Relaxed structures from a DFT study of these cases:
- 3-hexyne adsorbed on bare TiN(100)
- the reaction hexyne → C6H10* (in which its C bonds to the surface's N; hexyne = 3-hexyne) on bare TiN(100)
- the reaction hexyne → C6H9* + H* (by C-H scission, with the H going to the surface's N; hexyne = 3-hexyne) on bare TiN(100)
- the reaction hexyne → C6H9* + H* (by C-H scission, on the surface's metal atoms; hexyne = 3-hexyne) on bare TiN(100)

They can include metastable forms and reference structures, such as a clean host or a free molecule. Learned potentials proposed many of the starting structures, and made any amorphous part.

A slab (C6H10N52Ti52), relaxed in r2SCAN+rVV10 with the first 52 atoms held:
120
Lattice="10.77 0 0 0 10.77 0 0 0 27.5" pbc="T T F"
N 0 0 6
Ti 2.071 0.414 6
N 4.142 0.828 6
Ti 6.214 1.243 6
N 8.285 1.657 6
Ti 10.356 2.071 6
N 1.657 2.485 6
Ti 3.728 2.9 6
N 5.799 3.314 6
Ti 7.87 3.728 6
N 9.942 4.142 6
Ti 1.243 4.557 6
N 3.314 4.971 6
Ti 5.385 5.385 6
N 7.456 5.799 6
Ti 9.527 6.214 6
N 0.828 6.628 6
Ti 2.9 7.042 6
N 4.971 7.456 6
Ti 7.042 7.87 6
N 9.113 8.285 6
Ti 0.414 8.699 6
N 2.485 9.113 6
Ti 4.557 9.527 6
N 6.628 9.942 6
Ti 8.699 10.356 6
Ti 0 0 8.112
N 2.071 0.414 8.112
Ti 4.142 0.828 8.112
N 6.214 1.243 8.112
Ti 8.285 1.657 8.112
N 10.356 2.071 8.112
Ti 1.657 2.485 8.112
N 3.728 2.9 8.112
Ti 5.799 3.314 8.112
N 7.87 3.728 8.112
Ti 9.942 4.142 8.112
N 1.243 4.557 8.112
Ti 3.314 4.971 8.112
N 5.385 5.385 8.112
Ti 7.456 5.799 8.112
N 9.527 6.214 8.112
Ti 0.828 6.628 8.112
N 2.9 7.042 8.112
Ti 4.971 7.456 8.112
N 7.042 7.87 8.112
Ti 9.113 8.285 8.112
N 0.414 8.699 8.112
Ti 2.485 9.113 8.112
N 4.557 9.527 8.112
Ti 6.628 9.942 8.112
N 8.699 10.356 8.112
Ti 2.069 0.413 10.23
N 4.142 0.828 10.241
Ti 6.215 1.244 10.225
N 8.285 1.655 10.241
Ti 10.356 2.064 10.228
N 1.656 2.485 10.24
Ti 3.728 2.9 10.226
N 5.8 3.315 10.24
Ti 7.87 3.735 10.227
N 9.941 4.144 10.241
Ti 1.242 4.555 10.224
N 3.314 4.971 10.241
Ti 5.388 5.386 10.231
N 7.457 5.801 10.235
Ti 9.522 6.229 10.238
N 0.827 6.628 10.244
Ti 2.897 7.042 10.222
N 4.973 7.458 10.24
Ti 7.058 7.871 10.238
N 9.113 8.285 10.249
Ti 0.398 8.698 10.238
N 2.483 9.112 10.24
Ti 4.559 9.528 10.221
N 6.629 9.942 10.244
Ti 8.704 10.34 10.238
N -0.001 10.768 10.235
Ti 0.002 0.004 12.235
Ti 4.141 0.827 12.236
Ti 8.281 1.662 12.233
Ti 1.658 2.486 12.236
Ti 5.797 3.313 12.236
Ti 9.945 4.139 12.233
Ti 3.315 4.972 12.236
Ti 7.453 5.795 12.235
Ti 0.832 6.625 12.239
Ti 4.967 7.459 12.231
Ti 2.489 9.111 12.231
Ti 6.624 9.945 12.239
Ti 9.113 8.284 12.32
N 2.073 0.414 12.398
N 6.211 1.245 12.393
N 10.355 2.072 12.397
N 3.728 2.9 12.393
N 7.871 3.727 12.397
N 1.245 4.555 12.393
N 5.383 5.386 12.398
N 9.535 6.203 12.376
N 2.901 7.041 12.392
N 7.029 7.873 12.375
N 0.427 8.696 12.375
N 4.555 9.528 12.392
N 8.691 10.367 12.375
H 7 6.704 14.744
H 0.448 9.866 14.739
H 9.743 0.073 14.754
H 8.475 5.727 14.757
C 8.771 7.781 15
C 9.448 8.789 14.999
C 7.977 6.583 15.231
C 10.242 9.988 15.229
C 7.772 6.296 16.722
C 10.449 10.275 16.719
H 0.279 0.408 16.843
H 7.172 5.394 16.848
H 8.73 6.149 17.221
H 7.258 7.126 17.207
H 0.195 9.446 17.203
H 9.492 10.423 17.22

A slab (C6H10N52Ti52), relaxed in r2SCAN+rVV10 with the first 52 atoms held:
120
Lattice="10.77 0 0 0 10.77 0 0 0 27.5" pbc="T T F"
N 0 0 6
Ti 2.071 0.414 6
N 4.142 0.828 6
Ti 6.214 1.243 6
N 8.285 1.657 6
Ti 10.356 2.071 6
N 1.657 2.485 6
Ti 3.728 2.9 6
N 5.799 3.314 6
Ti 7.87 3.728 6
N 9.942 4.142 6
Ti 1.243 4.557 6
N 3.314 4.971 6
Ti 5.385 5.385 6
N 7.456 5.799 6
Ti 9.527 6.214 6
N 0.828 6.628 6
Ti 2.9 7.042 6
N 4.971 7.456 6
Ti 7.042 7.87 6
N 9.113 8.285 6
Ti 0.414 8.699 6
N 2.485 9.113 6
Ti 4.557 9.527 6
N 6.628 9.942 6
Ti 8.699 10.356 6
Ti 0 0 8.112
N 2.071 0.414 8.112
Ti 4.142 0.828 8.112
N 6.214 1.243 8.112
Ti 8.285 1.657 8.112
N 10.356 2.071 8.112
Ti 1.657 2.485 8.112
N 3.728 2.9 8.112
Ti 5.799 3.314 8.112
N 7.87 3.728 8.112
Ti 9.942 4.142 8.112
N 1.243 4.557 8.112
Ti 3.314 4.971 8.112
N 5.385 5.385 8.112
Ti 7.456 5.799 8.112
N 9.527 6.214 8.112
Ti 0.828 6.628 8.112
N 2.9 7.042 8.112
Ti 4.971 7.456 8.112
N 7.042 7.87 8.112
Ti 9.113 8.285 8.112
N 0.414 8.699 8.112
Ti 2.485 9.113 8.112
N 4.557 9.527 8.112
Ti 6.628 9.942 8.112
N 8.699 10.356 8.112
N 0 0.002 10.241
Ti 2.07 0.412 10.224
N 4.142 0.829 10.241
Ti 6.216 1.244 10.231
N 8.285 1.659 10.236
Ti 10.351 2.087 10.238
N 1.655 2.485 10.244
Ti 3.725 2.899 10.222
N 5.802 3.315 10.24
Ti 7.886 3.729 10.238
N 9.942 4.142 10.248
Ti 1.227 4.556 10.239
N 3.312 4.97 10.241
Ti 5.388 5.386 10.221
N 7.458 5.799 10.245
Ti 9.532 6.198 10.238
N 0.828 6.626 10.235
Ti 2.897 7.041 10.23
N 4.971 7.456 10.241
Ti 7.043 7.872 10.225
N 9.114 8.283 10.242
Ti 0.414 8.692 10.228
N 2.485 9.112 10.241
Ti 4.557 9.527 10.226
N 6.629 9.942 10.24
Ti 8.699 10.363 10.228
Ti 4.144 0.83 12.236
Ti 8.282 1.653 12.236
Ti 1.661 2.482 12.239
Ti 5.796 3.316 12.231
Ti 3.318 4.969 12.232
Ti 7.452 5.803 12.239
Ti 0.831 6.632 12.235
Ti 4.97 7.456 12.236
Ti 9.11 8.289 12.233
Ti 2.487 9.114 12.236
Ti 6.626 9.941 12.236
Ti 0.003 10.766 12.232
Ti 9.941 4.141 12.318
N 2.073 0.413 12.393
N 6.212 1.243 12.398
N 10.363 2.06 12.375
N 3.729 2.899 12.392
N 7.858 3.731 12.375
N 1.255 4.554 12.375
N 5.384 5.386 12.392
N 9.52 6.225 12.376
N 2.902 7.042 12.398
N 7.04 7.873 12.393
N 0.414 8.7 12.397
N 4.557 9.528 12.393
N 8.699 10.355 12.397
H 7.832 2.539 14.718
H 1.263 5.717 14.719
H 9.311 1.567 14.76
H 10.557 6.689 14.794
C 9.596 3.621 15.006
C 10.272 4.63 15.001
C 8.8 2.422 15.224
C 0.299 5.825 15.237
C 8.566 2.135 16.71
C 0.546 6.077 16.727
H 7.973 1.226 16.823
H 1.139 6.984 16.857
H 9.513 1.999 17.232
H 8.031 2.959 17.182
H 1.086 5.243 17.175
H 10.373 6.199 17.26

A slab (C6H10N52Ti52), relaxed in r2SCAN+rVV10 with the first 52 atoms held:
120
Lattice="10.77 0 0 0 10.77 0 0 0 27.5" pbc="T T F"
N 0 0 6
Ti 2.071 0.414 6
N 4.142 0.828 6
Ti 6.214 1.243 6
N 8.285 1.657 6
Ti 10.356 2.071 6
N 1.657 2.485 6
Ti 3.728 2.9 6
N 5.799 3.314 6
Ti 7.87 3.728 6
N 9.942 4.142 6
Ti 1.243 4.557 6
N 3.314 4.971 6
Ti 5.385 5.385 6
N 7.456 5.799 6
Ti 9.527 6.214 6
N 0.828 6.628 6
Ti 2.9 7.042 6
N 4.971 7.456 6
Ti 7.042 7.87 6
N 9.113 8.285 6
Ti 0.414 8.699 6
N 2.485 9.113 6
Ti 4.557 9.527 6
N 6.628 9.942 6
Ti 8.699 10.356 6
Ti 0 0 8.112
N 2.071 0.414 8.112
Ti 4.142 0.828 8.112
N 6.214 1.243 8.112
Ti 8.285 1.657 8.112
N 10.356 2.071 8.112
Ti 1.657 2.485 8.112
N 3.728 2.9 8.112
Ti 5.799 3.314 8.112
N 7.87 3.728 8.112
Ti 9.942 4.142 8.112
N 1.243 4.557 8.112
Ti 3.314 4.971 8.112
N 5.385 5.385 8.112
Ti 7.456 5.799 8.112
N 9.527 6.214 8.112
Ti 0.828 6.628 8.112
N 2.9 7.042 8.112
Ti 4.971 7.456 8.112
N 7.042 7.87 8.112
Ti 9.113 8.285 8.112
N 0.414 8.699 8.112
Ti 2.485 9.113 8.112
N 4.557 9.527 8.112
Ti 6.628 9.942 8.112
N 8.699 10.356 8.112
Ti 2.069 0.413 10.229
N 4.143 0.828 10.241
Ti 6.215 1.243 10.225
N 8.285 1.656 10.241
Ti 10.356 2.066 10.227
N 1.657 2.486 10.24
Ti 3.728 2.9 10.226
N 5.799 3.314 10.24
Ti 7.87 3.734 10.227
N 9.941 4.143 10.241
Ti 1.24 4.556 10.225
N 3.314 4.971 10.24
Ti 5.388 5.386 10.229
N 7.457 5.801 10.236
Ti 9.523 6.225 10.239
N 0.827 6.629 10.243
Ti 2.898 7.042 10.224
N 4.972 7.457 10.24
Ti 7.052 7.869 10.236
Ti 0.405 8.701 10.236
N 2.484 9.112 10.241
Ti 4.559 9.527 10.223
N 6.629 9.941 10.243
Ti 8.703 10.344 10.238
N -0.001 10.769 10.236
N 9.113 8.285 10.254
Ti 0.005 0.004 12.239
Ti 4.143 0.828 12.236
Ti 8.283 1.661 12.232
Ti 1.659 2.487 12.235
Ti 5.797 3.312 12.235
Ti 9.943 4.139 12.232
Ti 3.313 4.971 12.236
Ti 7.451 5.795 12.239
Ti 0.833 6.629 12.238
Ti 4.967 7.458 12.233
Ti 2.489 9.112 12.233
Ti 6.623 9.941 12.238
Ti 9.114 8.285 12.296
N 2.076 0.416 12.389
N 6.213 1.243 12.396
N 10.356 2.073 12.394
N 3.728 2.9 12.392
N 7.87 3.727 12.394
N 1.243 4.556 12.395
N 5.381 5.383 12.389
N 9.529 6.208 12.379
N 2.9 7.042 12.392
N 7.034 7.871 12.384
N 0.423 8.699 12.385
N 4.556 9.527 12.392
N 8.697 10.361 12.379
H 6.976 6.207 14.589
H 0.473 10.396 14.596
H 8.686 0.054 14.772
H 9.524 5.733 14.764
H 0.01 1.125 15.434
H 7.408 4.697 15.426
C 9.084 7.677 15.382
C 9.153 8.886 15.385
C 10.73 0.036 15.474
C 7.48 5.785 15.467
C 8.94 6.239 15.54
C 9.278 10.326 15.546
H 6.915 6.147 16.327
H 0.531 10.455 16.334
H 9.371 5.948 16.504
H 8.843 10.607 16.511

A slab (C6H10N52Ti52), relaxed in r2SCAN+rVV10 with the first 52 atoms held:
120
Lattice="10.77 0 0 0 10.77 0 0 0 27.5" pbc="T T F"
N 0 0 6
Ti 2.071 0.414 6
N 4.142 0.828 6
Ti 6.214 1.243 6
N 8.285 1.657 6
Ti 10.356 2.071 6
N 1.657 2.485 6
Ti 3.728 2.9 6
N 5.799 3.314 6
Ti 7.87 3.728 6
N 9.942 4.142 6
Ti 1.243 4.557 6
N 3.314 4.971 6
Ti 5.385 5.385 6
N 7.456 5.799 6
Ti 9.527 6.214 6
N 0.828 6.628 6
Ti 2.9 7.042 6
N 4.971 7.456 6
Ti 7.042 7.87 6
N 9.113 8.285 6
Ti 0.414 8.699 6
N 2.485 9.113 6
Ti 4.557 9.527 6
N 6.628 9.942 6
Ti 8.699 10.356 6
Ti 0 0 8.112
N 2.071 0.414 8.112
Ti 4.142 0.828 8.112
N 6.214 1.243 8.112
Ti 8.285 1.657 8.112
N 10.356 2.071 8.112
Ti 1.657 2.485 8.112
N 3.728 2.9 8.112
Ti 5.799 3.314 8.112
N 7.87 3.728 8.112
Ti 9.942 4.142 8.112
N 1.243 4.557 8.112
Ti 3.314 4.971 8.112
N 5.385 5.385 8.112
Ti 7.456 5.799 8.112
N 9.527 6.214 8.112
Ti 0.828 6.628 8.112
N 2.9 7.042 8.112
Ti 4.971 7.456 8.112
N 7.042 7.87 8.112
Ti 9.113 8.285 8.112
N 0.414 8.699 8.112
Ti 2.485 9.113 8.112
N 4.557 9.527 8.112
Ti 6.628 9.942 8.112
N 8.699 10.356 8.112
N 0.006 0.002 10.248
Ti 2.118 0.426 10.235
N 4.142 0.828 10.249
Ti 6.167 1.231 10.235
N 8.279 1.655 10.248
Ti 10.373 2.068 10.232
N 1.662 2.483 10.244
Ti 3.733 2.856 10.234
N 5.8 3.311 10.242
Ti 7.876 3.724 10.225
N 9.946 4.14 10.24
Ti 1.246 4.551 10.234
N 3.317 4.964 10.245
Ti 5.385 5.378 10.219
N 7.455 5.799 10.239
Ti 9.527 6.213 10.227
N 0.829 6.629 10.239
Ti 2.899 7.048 10.219
N 4.968 7.463 10.245
Ti 7.038 7.876 10.234
N 9.109 8.287 10.24
Ti 0.408 8.703 10.225
N 2.484 9.116 10.242
Ti 4.552 9.571 10.233
N 6.623 9.944 10.244
Ti 8.681 10.359 10.232
Ti 8.299 1.662 12.235
Ti 5.797 3.315 12.232
Ti 9.944 4.14 12.235
Ti 3.315 4.983 12.231
Ti 7.456 5.799 12.234
Ti 0.828 6.628 12.234
Ti 4.969 7.444 12.231
Ti 9.11 8.287 12.235
Ti 2.487 9.112 12.232
Ti 10.755 10.765 12.235
N 2.062 0.397 12.348
N 6.223 1.26 12.348
Ti 1.669 2.48 12.261
N 3.736 2.937 12.332
N 4.549 9.489 12.331
Ti 6.617 9.948 12.261
N 10.359 2.067 12.386
N 7.874 3.727 12.388
N 1.248 4.562 12.386
N 5.386 5.383 12.387
N 9.527 6.214 12.389
N 2.899 7.044 12.387
N 7.036 7.866 12.387
N 0.411 8.7 12.388
N 8.696 10.36 12.387
Ti 4.143 0.828 12.847
H 1.515 3.138 14.571
H 6.774 9.285 14.568
C 4.593 0.347 14.776
C 3.692 1.303 14.777
H 0.972 1.541 15.144
H 7.311 0.109 15.155
C 1.532 2.437 15.419
C 6.751 9.98 15.421
C 2.966 2.095 15.81
C 5.314 10.318 15.806
H 3.517 3.03 15.98
H 4.763 9.38 15.964
H 0.992 2.94 16.225
H 7.287 9.472 16.226
H 5.309 0.067 16.774
H 2.965 1.566 16.774

A slab (C6H10N52Ti52), relaxed in r2SCAN+rVV10 with the first 52 atoms held:
120
Lattice="10.77 0 0 0 10.77 0 0 0 27.5" pbc="T T F"
N 0 0 6
Ti 2.071 0.414 6
N 4.142 0.828 6
Ti 6.214 1.243 6
N 8.285 1.657 6
Ti 10.356 2.071 6
N 1.657 2.485 6
Ti 3.728 2.9 6
N 5.799 3.314 6
Ti 7.87 3.728 6
N 9.942 4.142 6
Ti 1.243 4.557 6
N 3.314 4.971 6
Ti 5.385 5.385 6
N 7.456 5.799 6
Ti 9.527 6.214 6
N 0.828 6.628 6
Ti 2.9 7.042 6
N 4.971 7.456 6
Ti 7.042 7.87 6
N 9.113 8.285 6
Ti 0.414 8.699 6
N 2.485 9.113 6
Ti 4.557 9.527 6
N 6.628 9.942 6
Ti 8.699 10.356 6
Ti 0 0 8.112
N 2.071 0.414 8.112
Ti 4.142 0.828 8.112
N 6.214 1.243 8.112
Ti 8.285 1.657 8.112
N 10.356 2.071 8.112
Ti 1.657 2.485 8.112
N 3.728 2.9 8.112
Ti 5.799 3.314 8.112
N 7.87 3.728 8.112
Ti 9.942 4.142 8.112
N 1.243 4.557 8.112
Ti 3.314 4.971 8.112
N 5.385 5.385 8.112
Ti 7.456 5.799 8.112
N 9.527 6.214 8.112
Ti 0.828 6.628 8.112
N 2.9 7.042 8.112
Ti 4.971 7.456 8.112
N 7.042 7.87 8.112
Ti 9.113 8.285 8.112
N 0.414 8.699 8.112
Ti 2.485 9.113 8.112
N 4.557 9.527 8.112
Ti 6.628 9.942 8.112
N 8.699 10.356 8.112
Ti 2.062 0.415 10.212
N 4.143 0.829 10.236
Ti 6.231 1.235 10.244
Ti 10.358 2.046 10.224
N 1.66 2.49 10.234
Ti 3.734 2.901 10.217
N 5.804 3.309 10.241
Ti 7.872 3.714 10.228
N 9.943 4.143 10.237
Ti 1.246 4.56 10.215
N 3.314 4.97 10.235
Ti 5.383 5.381 10.216
N 7.455 5.795 10.235
Ti 9.523 6.228 10.231
N 0.824 6.634 10.238
Ti 2.894 7.039 10.215
N 4.968 7.453 10.236
Ti 7.043 7.88 10.233
N 9.108 8.29 10.24
Ti 0.4 8.722 10.235
N 2.484 9.112 10.242
Ti 4.563 9.528 10.234
N 6.63 9.941 10.225
Ti 8.702 10.358 10.218
N 10.766 -0.001 10.265
N 8.291 1.65 10.263
Ti 4.121 0.841 12.229
Ti 1.659 2.521 12.228
Ti 5.792 3.306 12.236
Ti 9.952 4.171 12.226
Ti 3.316 4.97 12.23
Ti 7.444 5.769 12.23
Ti 0.84 6.626 12.232
Ti 4.962 7.433 12.229
Ti 9.106 8.191 12.235
Ti 2.507 9.094 12.239
Ti 6.513 9.916 12.222
Ti 8.302 1.726 12.289
N 10.381 2.117 12.299
Ti 0.147 0.027 12.383
N 2.087 0.426 12.411
N 6.208 1.239 12.385
N 3.735 2.907 12.386
N 7.877 3.72 12.415
N 1.251 4.564 12.387
N 5.382 5.378 12.387
N 9.53 6.21 12.408
N 2.897 7.036 12.388
N 7.028 7.853 12.376
N 0.411 8.698 12.384
N 4.533 9.516 12.41
N 8.609 10.303 12.513
C 8.752 10.621 13.929
C 9.994 0.256 14.307
H 6.621 10.25 14.405
H 7.932 8.114 14.888
C 7.619 10.266 14.881
H 1.458 1.661 15.083
H 0.069 2.747 15.236
H 7.519 0.299 15.618
C 7.862 8.94 15.603
C 10.398 0.665 15.679
C 0.564 1.877 15.677
H 0.163 10.594 16.144
H 8.793 8.984 16.169
H 9.537 0.873 16.332
H 7.048 8.708 16.294
H 0.884 2.142 16.687

A slab (C6H10N52Ti52), relaxed in r2SCAN+rVV10 with the first 52 atoms held:
120
Lattice="10.77 0 0 0 10.77 0 0 0 27.5" pbc="T T F"
N 0 0 6
Ti 2.071 0.414 6
N 4.142 0.828 6
Ti 6.214 1.243 6
N 8.285 1.657 6
Ti 10.356 2.071 6
N 1.657 2.485 6
Ti 3.728 2.9 6
N 5.799 3.314 6
Ti 7.87 3.728 6
N 9.942 4.142 6
Ti 1.243 4.557 6
N 3.314 4.971 6
Ti 5.385 5.385 6
N 7.456 5.799 6
Ti 9.527 6.214 6
N 0.828 6.628 6
Ti 2.9 7.042 6
N 4.971 7.456 6
Ti 7.042 7.87 6
N 9.113 8.285 6
Ti 0.414 8.699 6
N 2.485 9.113 6
Ti 4.557 9.527 6
N 6.628 9.942 6
Ti 8.699 10.356 6
Ti 0 0 8.112
N 2.071 0.414 8.112
Ti 4.142 0.828 8.112
N 6.214 1.243 8.112
Ti 8.285 1.657 8.112
N 10.356 2.071 8.112
Ti 1.657 2.485 8.112
N 3.728 2.9 8.112
Ti 5.799 3.314 8.112
N 7.87 3.728 8.112
Ti 9.942 4.142 8.112
N 1.243 4.557 8.112
Ti 3.314 4.971 8.112
N 5.385 5.385 8.112
Ti 7.456 5.799 8.112
N 9.527 6.214 8.112
Ti 0.828 6.628 8.112
N 2.9 7.042 8.112
Ti 4.971 7.456 8.112
N 7.042 7.87 8.112
Ti 9.113 8.285 8.112
N 0.414 8.699 8.112
Ti 2.485 9.113 8.112
N 4.557 9.527 8.112
Ti 6.628 9.942 8.112
N 8.699 10.356 8.112
Ti 2.071 0.413 10.228
N 4.142 0.828 10.241
Ti 6.214 1.242 10.228
N 8.285 1.655 10.239
Ti 10.356 2.066 10.225
N 1.657 2.485 10.24
Ti 3.728 2.899 10.227
N 5.799 3.314 10.241
Ti 7.869 3.732 10.225
N 9.941 4.144 10.238
Ti 1.244 4.556 10.227
N 3.314 4.971 10.241
Ti 5.385 5.386 10.227
N 7.456 5.801 10.242
Ti 9.525 6.229 10.235
N 0.828 6.628 10.238
Ti 2.897 7.042 10.226
N 4.972 7.457 10.242
Ti 7.053 7.873 10.233
Ti 0.404 8.697 10.233
N 2.484 9.113 10.242
Ti 4.559 9.527 10.225
N 6.629 9.94 10.24
Ti 8.702 10.342 10.239
N 0 10.768 10.24
N 9.113 8.285 10.254
Ti 4.142 0.828 12.237
Ti 8.284 1.663 12.231
Ti 1.656 2.485 12.236
Ti 5.799 3.313 12.237
Ti 9.942 4.142 12.229
Ti 3.314 4.97 12.237
Ti 7.451 5.799 12.235
Ti 0.832 6.629 12.231
Ti 4.969 7.456 12.237
Ti 2.487 9.114 12.236
Ti 6.623 9.939 12.233
Ti 0.001 10.769 12.236
Ti 9.118 8.28 12.31
N 2.072 0.416 12.395
N 6.214 1.243 12.397
N 10.355 2.072 12.389
N 3.728 2.9 12.393
N 7.87 3.728 12.398
N 1.242 4.555 12.397
N 5.383 5.384 12.392
N 9.528 6.204 12.366
N 2.901 7.041 12.393
N 7.034 7.869 12.388
N 0.424 8.699 12.383
N 4.556 9.528 12.392
N 8.7 10.363 12.374
H 7.989 10.564 14.724
H 10.465 0.327 14.858
H 0.074 6.152 14.903
H 9.2 5.581 14.965
C 9.401 7.656 15.193
C 9.006 8.801 15.252
C 9.887 6.303 15.421
C 8.611 10.172 15.536
C 9.816 0.323 15.739
H 9.491 1.351 15.912
H 7.991 10.171 16.438
H 10.42 10.764 16.586
C 10.057 6.009 16.913
H 10.416 4.988 17.055
H 9.107 6.119 17.438
H 0.005 6.695 17.363

A slab (C6H10N52Ti52), relaxed in r2SCAN+rVV10 with the first 52 atoms held:
120
Lattice="10.77 0 0 0 10.77 0 0 0 27.5" pbc="T T F"
N 0 0 6
Ti 2.071 0.414 6
N 4.142 0.828 6
Ti 6.214 1.243 6
N 8.285 1.657 6
Ti 10.356 2.071 6
N 1.657 2.485 6
Ti 3.728 2.9 6
N 5.799 3.314 6
Ti 7.87 3.728 6
N 9.942 4.142 6
Ti 1.243 4.557 6
N 3.314 4.971 6
Ti 5.385 5.385 6
N 7.456 5.799 6
Ti 9.527 6.214 6
N 0.828 6.628 6
Ti 2.9 7.042 6
N 4.971 7.456 6
Ti 7.042 7.87 6
N 9.113 8.285 6
Ti 0.414 8.699 6
N 2.485 9.113 6
Ti 4.557 9.527 6
N 6.628 9.942 6
Ti 8.699 10.356 6
Ti 0 0 8.112
N 2.071 0.414 8.112
Ti 4.142 0.828 8.112
N 6.214 1.243 8.112
Ti 8.285 1.657 8.112
N 10.356 2.071 8.112
Ti 1.657 2.485 8.112
N 3.728 2.9 8.112
Ti 5.799 3.314 8.112
N 7.87 3.728 8.112
Ti 9.942 4.142 8.112
N 1.243 4.557 8.112
Ti 3.314 4.971 8.112
N 5.385 5.385 8.112
Ti 7.456 5.799 8.112
N 9.527 6.214 8.112
Ti 0.828 6.628 8.112
N 2.9 7.042 8.112
Ti 4.971 7.456 8.112
N 7.042 7.87 8.112
Ti 9.113 8.285 8.112
N 0.414 8.699 8.112
Ti 2.485 9.113 8.112
N 4.557 9.527 8.112
Ti 6.628 9.942 8.112
N 8.699 10.356 8.112
Ti 2.072 0.413 10.226
N 4.145 0.829 10.239
Ti 6.224 1.225 10.236
N 8.288 1.652 10.24
Ti 10.354 2.065 10.228
N 1.658 2.486 10.236
Ti 3.729 2.902 10.218
N 5.8 3.312 10.236
Ti 7.871 3.723 10.226
N 9.941 4.147 10.236
Ti 1.243 4.558 10.218
N 3.313 4.973 10.234
Ti 5.381 5.387 10.215
N 7.454 5.801 10.239
Ti 9.523 6.234 10.232
N 0.826 6.629 10.239
Ti 2.893 7.041 10.214
N 4.973 7.457 10.237
Ti 7.06 7.895 10.231
Ti 0.385 8.696 10.236
N 2.486 9.112 10.238
Ti 4.578 9.531 10.236
Ti 8.693 10.337 10.231
N 0 10.768 10.239
N 9.11 8.285 10.254
N 6.631 9.943 10.261
Ti 0.106 0.019 12.222
Ti 4.124 0.839 12.235
Ti 8.269 1.76 12.226
Ti 1.66 2.506 12.231
Ti 5.781 3.321 12.229
Ti 9.951 4.165 12.23
Ti 3.314 4.972 12.23
Ti 7.438 5.777 12.233
Ti 0.849 6.627 12.237
Ti 4.961 7.434 12.227
Ti 2.509 9.103 12.23
N 7.018 7.849 12.317
Ti 6.534 9.915 12.335
N 2.082 0.421 12.402
N 6.212 1.254 12.371
N 10.361 2.076 12.39
N 3.728 2.905 12.389
N 7.864 3.737 12.405
N 1.248 4.557 12.388
N 5.376 5.383 12.387
N 9.532 6.198 12.401
N 2.897 7.035 12.386
Ti 9.125 8.168 12.374
N 0.424 8.704 12.381
N 4.544 9.518 12.406
N 8.711 10.407 12.436
H 8.78 10.239 13.449
C 8.896 8.343 14.646
C 7.838 9.014 14.904
C 6.742 9.803 14.935
H 5.773 9.311 15.033
H 6.002 1.069 15.063
H 7.756 0.932 15.199
H 9.832 6.552 15.264
H 0.082 7.959 15.351
C 6.808 0.452 15.466
C 9.832 7.61 15.557
H 6.736 0.474 16.559
C 9.518 7.744 17.043
H 8.518 7.362 17.259
H 9.545 8.792 17.348
H 10.235 7.19 17.653

A slab (C6H10N52Ti52), relaxed in r2SCAN+rVV10 with the first 52 atoms held:
120
Lattice="10.77 0 0 0 10.77 0 0 0 27.5" pbc="T T F"
N 0 0 6
Ti 2.071 0.414 6
N 4.142 0.828 6
Ti 6.214 1.243 6
N 8.285 1.657 6
Ti 10.356 2.071 6
N 1.657 2.485 6
Ti 3.728 2.9 6
N 5.799 3.314 6
Ti 7.87 3.728 6
N 9.942 4.142 6
Ti 1.243 4.557 6
N 3.314 4.971 6
Ti 5.385 5.385 6
N 7.456 5.799 6
Ti 9.527 6.214 6
N 0.828 6.628 6
Ti 2.9 7.042 6
N 4.971 7.456 6
Ti 7.042 7.87 6
N 9.113 8.285 6
Ti 0.414 8.699 6
N 2.485 9.113 6
Ti 4.557 9.527 6
N 6.628 9.942 6
Ti 8.699 10.356 6
Ti 0 0 8.112
N 2.071 0.414 8.112
Ti 4.142 0.828 8.112
N 6.214 1.243 8.112
Ti 8.285 1.657 8.112
N 10.356 2.071 8.112
Ti 1.657 2.485 8.112
N 3.728 2.9 8.112
Ti 5.799 3.314 8.112
N 7.87 3.728 8.112
Ti 9.942 4.142 8.112
N 1.243 4.557 8.112
Ti 3.314 4.971 8.112
N 5.385 5.385 8.112
Ti 7.456 5.799 8.112
N 9.527 6.214 8.112
Ti 0.828 6.628 8.112
N 2.9 7.042 8.112
Ti 4.971 7.456 8.112
N 7.042 7.87 8.112
Ti 9.113 8.285 8.112
N 0.414 8.699 8.112
Ti 2.485 9.113 8.112
N 4.557 9.527 8.112
Ti 6.628 9.942 8.112
N 8.699 10.356 8.112
Ti 2.078 0.412 10.225
N 4.148 0.828 10.243
Ti 6.22 1.23 10.234
N 8.284 1.658 10.242
Ti 10.352 2.069 10.23
N 1.655 2.485 10.24
Ti 3.729 2.901 10.23
N 5.801 3.314 10.243
Ti 7.865 3.758 10.223
N 9.936 4.148 10.246
Ti 1.233 4.559 10.228
N 3.317 4.974 10.241
Ti 5.415 5.395 10.226
N 7.455 5.803 10.238
Ti 9.492 6.23 10.24
N 0.819 6.627 10.245
Ti 2.899 7.044 10.226
N 4.976 7.458 10.249
Ti 7.062 7.864 10.242
Ti 0.39 8.692 10.23
N 2.487 9.112 10.243
Ti 4.585 9.53 10.236
Ti 8.68 10.326 10.225
N 10.766 10.768 10.243
N 9.112 8.282 10.251
N 6.631 9.938 10.259
Ti -0.001 0.001 12.234
Ti 4.149 0.825 12.238
Ti 8.283 1.657 12.234
Ti 1.655 2.485 12.236
Ti 5.8 3.32 12.238
Ti 9.936 4.142 12.242
Ti 3.308 4.971 12.232
Ti 0.829 6.629 12.239
Ti 4.969 7.455 12.244
Ti 2.486 9.112 12.232
N 7.022 7.857 12.329
N 8.716 10.382 12.307
N 2.074 0.414 12.386
N 6.212 1.252 12.362
N 10.357 2.073 12.391
N 3.727 2.9 12.39
N 7.871 3.716 12.352
N 1.241 4.556 12.39
N 5.368 5.38 12.358
N 9.535 6.208 12.368
N 2.898 7.041 12.389
Ti 9.112 8.289 12.404
N 0.426 8.703 12.371
N 4.553 9.525 12.389
Ti 6.651 9.941 12.382
Ti 7.449 5.791 12.463
H 7.425 5.712 14.218
C 9.021 8.377 14.649
C 8.024 9.135 14.824
C 6.975 10.008 14.798
H 8.116 1.08 14.881
H 6.365 1.311 15.032
H 5.996 9.578 15.027
H 9.721 6.495 15.232
H 0.184 7.744 15.23
C 7.194 0.655 15.302
C 9.908 7.542 15.502
H 7.315 0.691 16.39
C 9.706 7.741 17
H 8.679 7.495 17.276
H 9.891 8.779 17.281
H 10.379 7.104 17.577
